Relaxed point defects in MgSnZnO4 (P4122)

Each is one defect in a periodic cell, named by the atoms that it adds and removes. Nearby atoms may have rearranged, and its site needn't be the most stable one. Unless it was free, the lattice is the bulk crystal's, which may come from another functional.

One O vacancy (Mg16O63Sn16Zn16), relaxed in r2SCAN:
111
Lattice="6.0982 6.0982 -8.622 6.0982 -6.0982 -8.622 -6.0982 -6.0982 -8.622" pbc="T T T"
Mg 4.664 -6.095 -23.713
O 4.545 -6.164 -21.635
Zn 4.574 -4.568 -20.473
O 2.896 -7.636 -19.489
Sn 7.527 -3.047 -19.405
O 6.172 -4.555 -19.324
O 2.903 -4.547 -19.318
Zn 4.583 -1.53 -18.313
Zn 10.659 -1.523 -18.333
O 1.532 -9.275 -17.323
O 1.549 -6.037 -17.303
O 1.552 -3.197 -17.314
O 7.647 -3.189 -17.326
O 4.57 -6.03 -17.183
Mg 0.009 -4.691 -17.234
Sn 3.055 -4.685 -17.243
Mg 6.101 -4.684 -17.245
O 4.552 -3.196 -17.155
Zn 1.504 -1.522 -16.174
Zn 7.602 -1.525 -16.172
Zn 1.609 -7.638 -16.118
O -0.091 -10.664 -15.165
O -0.075 -4.553 -15.16
O 3.2 -4.582 -15.171
O 6.031 -4.575 -15.165
Sn -1.417 -9.139 -15.089
Mg 4.69 -6.169 -15.112
Mg -1.401 -6.1 -15.091
Sn 4.673 -3.084 -15.075
Sn -1.432 -3.045 -15.094
Mg 4.537 -0.085 -15.116
O 3.294 -7.757 -15.016
O -0.054 -7.639 -15.018
O 3.162 -1.599 -15.004
O -0.09 -1.53 -15.017
O 5.987 -1.517 -15.025
O 9.272 -1.543 -15.014
Zn 1.532 -4.59 -14.016
Zn 1.532 1.519 -14.021
Zn 7.625 1.571 -13.974
O -1.547 -9.002 -13.014
Sn 3.077 -7.571 -12.982
O -1.524 -6.17 -13.013
O 4.561 -6.171 -13.012
O -1.563 -2.895 -13.022
O 4.548 -2.907 -13.008
O 4.546 -0.068 -13.032
O 1.546 -9.022 -12.855
Sn -3.037 -7.511 -12.924
Mg 0.015 -7.518 -12.94
O 1.566 -6.202 -12.889
O 1.546 -2.911 -12.861
O 7.634 -2.893 -12.858
Mg -0.013 -1.412 -12.936
Sn 3.039 -1.433 -12.927
Mg 6.084 -1.406 -12.941
Sn 9.133 -1.414 -12.94
O 1.53 -0.083 -12.856
O 7.614 -0.051 -12.878
Zn -1.554 -4.562 -11.881
Zn 4.571 -4.589 -11.857
Zn 4.574 1.524 -11.838
O 0.079 -7.629 -10.853
O 2.907 -7.648 -10.875
O 2.906 -1.55 -10.855
O 0.068 -1.543 -10.858
O 6.164 -1.529 -10.862
O -3.178 -7.644 -10.846
Mg 1.451 -6.108 -10.821
O 0.088 -4.574 -10.787
Sn 1.426 -3.045 -10.793
Sn 7.515 -3.042 -10.778
Mg 1.408 0.001 -10.779
Mg 7.513 0.001 -10.767
Sn 7.523 3.058 -10.758
O 6.17 -4.557 -10.698
O -3.188 -4.532 -10.679
O 2.9 -4.548 -10.693
O 2.904 1.542 -10.695
O 6.18 1.537 -10.689
Zn -1.527 -1.55 -9.68
Zn 4.577 -1.525 -9.694
Mg -0.058 -4.686 -8.805
O -4.553 -6.008 -8.685
O 1.489 -6 -8.688
O 1.505 -3.205 -8.707
O 1.543 0.075 -8.705
Sn 3.022 -4.668 -8.616
Mg 6.085 -4.684 -8.624
Sn -3.058 -4.624 -8.584
O -1.512 -3.22 -8.551
Sn 3.052 1.425 -8.624
O -1.534 -6.009 -8.527
O 4.531 -6.02 -8.545
O 4.527 -3.193 -8.538
O 4.563 0.074 -8.545
O 4.55 2.907 -8.544
Zn 1.544 -1.51 -7.543
O -2.91 -4.607 -6.532
O 3.153 -4.533 -6.54
O 3.193 1.548 -6.549
Sn -1.12 -3.247 -6.38
O -0.008 -1.511 -6.359
O 3.207 -1.542 -6.381
Zn 1.527 1.523 -5.389
O -1.506 -2.901 -4.319
Mg 0.007 -1.374 -4.281
O 1.554 -2.886 -4.211
O 1.562 -0.053 -4.208
O 0.091 -1.517 -2.202
Mg 1.441 0.013 -2.131
